Relaxed structures: Al6WO12

Hydrostatic pressure was applied to Al6WO12. The atoms and the lattice relaxed at each pressure.

Al6WO12 (R-3), at 2 GPa, relaxed in r2SCAN:
{"group": "R-3", "cell": {"a": 8.581, "c": 8.022}, "sites": [["Al", "18f", 0.0171, 0.779, 0.6348], ["O", "18f", 0.0007, 0.815, 0.8703], ["O", "18f", 0.0101, 0.8036, 0.386], ["W", "3a", 0, 0, 0]]}

Al6WO12 (R-3), at 2 GPa, relaxed in PBEsol:
{"group": "R-3", "cell": {"a": 8.594, "c": 8.031}, "sites": [["Al", "18f", 0.0176, 0.7786, 0.6347], ["O", "18f", 0.0014, 0.8156, 0.87], ["O", "18f", 0.0101, 0.8034, 0.3862], ["W", "3a", 0, 0, 0]]}

Al6WO12 (R-3), at 4 GPa, relaxed in r2SCAN:
{"group": "R-3", "cell": {"a": 8.558, "c": 8.001}, "sites": [["Al", "18f", 0.0171, 0.7788, 0.6346], ["O", "18f", 0.0011, 0.815, 0.8702], ["O", "18f", 0.01, 0.8037, 0.3859], ["W", "3a", 0, 0, 0]]}

Al6WO12 (R-3), at 4 GPa, relaxed in PBEsol:
{"group": "R-3", "cell": {"a": 8.57, "c": 8.009}, "sites": [["Al", "18f", 0.0176, 0.7784, 0.6345], ["O", "18f", 0.0018, 0.8155, 0.8699], ["O", "18f", 0.0101, 0.8035, 0.386], ["W", "3a", 0, 0, 0]]}

Al6WO12 (R-3), at 6 GPa, relaxed in r2SCAN:
{"group": "R-3", "cell": {"a": 8.536, "c": 7.981}, "sites": [["Al", "18f", 0.0171, 0.7786, 0.6345], ["O", "18f", 0.0015, 0.8149, 0.8701], ["O", "18f", 0.01, 0.8038, 0.3858], ["W", "3a", 0, 0, 0]]}

Al6WO12 (R-3), at 6 GPa, relaxed in PBEsol:
{"group": "R-3", "cell": {"a": 8.546, "c": 7.988}, "sites": [["Al", "18f", 0.0176, 0.7783, 0.6344], ["O", "18f", 0.0023, 0.8155, 0.8698], ["O", "18f", 0.0101, 0.8036, 0.3859], ["W", "3a", 0, 0, 0]]}
